Relaxed surfaces of Ti2SiGe3 (C2)

Miller indices refer to the conventional cell with roughly a = 5.0 Å, b = 8.5 Å, c = 5.0 Å, beta = 119.5°. A slab's termination, or an adsorbate's site, needn't be the most stable one. Unless it was free, the lattice is the bulk crystal's, which may come from another functional.

A (130) slab (15 Ge, 5 Si and 10 Ti atoms), relaxed in r2SCAN with the first 12 atoms held:
30
Lattice="5.0063 0 0 -1.3211 7.7515 0 0 0 24.7959" pbc="T T F"
Ge 1.228 1.012 10.32
Ti 2.457 3.599 10.324
Si 3.685 6.177 10.316
Ge 3.732 2.2 12.123
Ti -0.046 4.767 12.098
Ge 1.182 7.361 12.113
Si 1.228 2.573 12.69
Ge 2.457 5.159 12.694
Ti 3.685 7.746 12.698
Ti 2.503 1.162 14.471
Ge 3.732 3.757 14.487
Ge -0.046 6.347 14.497
Ge -0.053 1.666 7.288
Ge 2.343 6.931 7.33
Ti 1.222 4.226 7.528
Ge 3.705 4.767 7.744
Si 2.4 1.982 8.032
Ti -0.124 7.217 8.063
Ti 3.737 0.612 9.744
Ge -0.071 3.196 9.664
Ge 1.227 5.815 9.748
Ti 1.235 4.146 15.02
Si 2.41 6.699 15.029
Ge 0.026 1.547 15.132
Ti 3.704 5.317 16.737
Ge 2.479 2.757 16.898
Ti 3.714 0.481 17.223
Ge -0.103 7.713 17.174
Si -0.008 3.156 17.296
Ge 1.235 5.547 17.47

A (13-1) slab (15 Ge, 5 Si and 10 Ti atoms), relaxed in r2SCAN with the first 12 atoms held:
30
Lattice="5.0125 0 0 1.3132 7.7448 0 0 0 24.8113" pbc="T T F"
Ge 1.273 1.408 10.333
Ge 5.053 3.996 10.343
Ti 3.819 6.561 10.317
Si 3.779 2.571 12.096
Ge 2.546 5.155 12.1
Ti 1.313 7.739 12.104
Ge 2.506 0.398 12.715
Ti 1.273 2.963 12.69
Ge 5.053 5.555 12.706
Ge 5.013 1.556 14.472
Ti 3.779 4.141 14.477
Si 2.546 6.717 14.469
Ge 1.371 4.506 7.264
Si 2.554 2.082 7.51
Ti 5.039 7.262 7.565
Ge 2.531 7.735 7.656
Ge 3.852 4.987 7.948
Ti 5.033 2.409 8.061
Si 1.328 6.131 9.633
Ge 3.759 1.016 9.796
Ti 2.552 3.601 9.767
Ge 2.539 1.941 15.049
Ti 5.041 7.108 15.071
Ge 1.266 4.594 15.16
Ti 1.206 0.536 16.737
Ge 3.746 5.706 16.837
Si 5.02 2.953 16.881
Ti 2.532 3.453 17.29
Ge 3.69 0.894 17.476
Ge 1.258 6.109 17.559

A (11-1) slab (24 Ge, 8 Si and 16 Ti atoms), relaxed in r2SCAN with the first 20 atoms held:
48
Lattice="5.0125 0 0 -2.4662 9.5547 0 0 0 30.0874" pbc="T T F"
Si 1.233 0.278 12.477
Si 0 5.056 12.477
Ti 3.739 0.914 12.798
Ti 2.506 5.691 12.798
Ti 1.233 2.824 13.764
Ti 0 7.601 13.764
Ge 3.739 3.478 14.094
Ge 2.506 8.255 14.094
Ge 2.466 0.578 15.044
Ge 1.233 5.356 15.044
Ge -0.04 1.227 15.371
Ge -1.273 6.004 15.371
Si 2.466 3.111 16.324
Si 1.233 7.889 16.324
Ti -0.04 3.747 16.645
Ti -1.273 8.524 16.645
Ti 3.699 0.879 17.611
Ti 2.466 5.657 17.611
Ge 1.193 1.533 17.941
Ge -0.04 6.31 17.941
Ge 2.892 4.242 7.264
Ge 0.243 5.273 7.631
Ge 2.197 0.435 7.938
Si 3.84 2.306 8.554
Si 2.628 7.028 8.825
Ti 1.291 2.87 8.913
Ti 0.086 7.63 8.997
Ti -2.45 9.541 9.821
Ti -1.237 4.8 9.932
Ge 1.27 5.37 10.169
Ge 2.526 0.667 10.372
Ge -0.029 2.52 11.139
Ge -1.215 7.31 11.222
Ge 2.492 3.176 11.512
Ge 1.299 7.95 11.509
Ge 3.695 3.409 18.904
Ge 2.503 8.151 18.9
Ge 1.23 4.09 19.255
Ge 0.028 8.833 19.268
Si -0.102 1.127 20.016
Ti 1.193 6.576 20.516
Ti 2.4 1.787 20.571
Si -1.307 5.999 20.598
Ti -0.145 3.645 21.379
Ti -1.432 8.553 21.363
Ge 2.314 4.324 21.803
Ge 1.02 8.876 21.919
Ge 0.069 1.287 22.429

A (010) slab (12 Ge, 4 Si and 8 Ti atoms), relaxed in r2SCAN with the first 12 atoms held:
24
Lattice="4.9661 0 0 -2.4768 4.3507 0 0 0 31.0279" pbc="T T F"
Ge 1.245 2.175 11.614
Ti 2.483 0 12.314
Ge -1.238 2.175 13.046
Si 0 0 13.725
Ti 1.245 2.175 14.437
Ge 2.483 0 15.151
Ge -1.238 2.175 15.877
Ti 0 0 16.578
Ge 1.245 2.175 17.31
Si 2.483 0 17.989
Ti -1.238 2.175 18.701
Ge 0 0 19.414
Ge -1.238 2.175 7.451
Ti 0 0 8.203
Ge 1.245 2.175 8.667
Si 2.483 0 9.316
Ti -1.238 2.175 10.232
Ge 0 0 10.928
Ge 1.245 2.175 20.111
Ti 2.483 0 20.768
Ge -1.238 2.175 21.804
Si 0 0 22.263
Ti 1.245 2.175 22.841
Ge 2.483 0 23.548

A (110) slab (24 Ge, 8 Si and 16 Ti atoms), relaxed in r2SCAN with the first 20 atoms held:
48
Lattice="5.0063 0 0 2.4568 9.5571 0 0 0 30.1026" pbc="T T F"
Ge 1.275 2.196 12.479
Ge 2.503 6.975 12.479
Ti 3.778 2.821 12.795
Ti 5.006 7.599 12.795
Ti 1.275 4.715 13.754
Ti 2.503 9.494 13.754
Ge 2.549 0.573 14.076
Ge 3.778 5.352 14.076
Ge 5.053 2.5 15.051
Ge 6.281 7.278 15.051
Si 2.549 3.106 15.358
Si 3.778 7.884 15.358
Ge 3.824 0.247 16.33
Ge 5.053 5.026 16.33
Ti 1.321 0.872 16.646
Ti 2.549 5.651 16.646
Ti 3.824 2.766 17.605
Ti 5.053 7.545 17.605
Ge 1.321 3.403 17.927
Ge 2.549 8.182 17.927
Ge 4.747 6.49 7.203
Si 2.193 7.08 7.823
Si 5.231 2.383 8.079
Ge 3.584 4.378 8.243
Ge 4.884 8.89 8.567
Ti 6.153 4.796 8.932
Ti 7.405 9.551 8.999
Ti 2.465 1.841 9.803
Ti 3.733 6.684 9.946
Ge 6.211 7.318 10.216
Ge 4.929 2.598 10.397
Ge 2.551 4.434 11.096
Ge 3.759 9.239 11.182
Si 3.781 0.287 11.491
Si 5.029 5.051 11.484
Ge 2.526 0.48 18.917
Ge 3.827 5.378 18.926
Si 5.022 1.133 19.221
Si 6.29 5.965 19.235
Ge 2.648 3.042 20.062
Ti 5.132 3.66 20.509
Ti 6.301 8.452 20.489
Ge 3.78 7.917 20.759
Ti 1.373 0.95 21.359
Ti 2.621 5.532 21.379
Ge 3.934 1.264 21.835
Ge 5.205 6.122 21.798
Ge 2.25 3.213 22.52
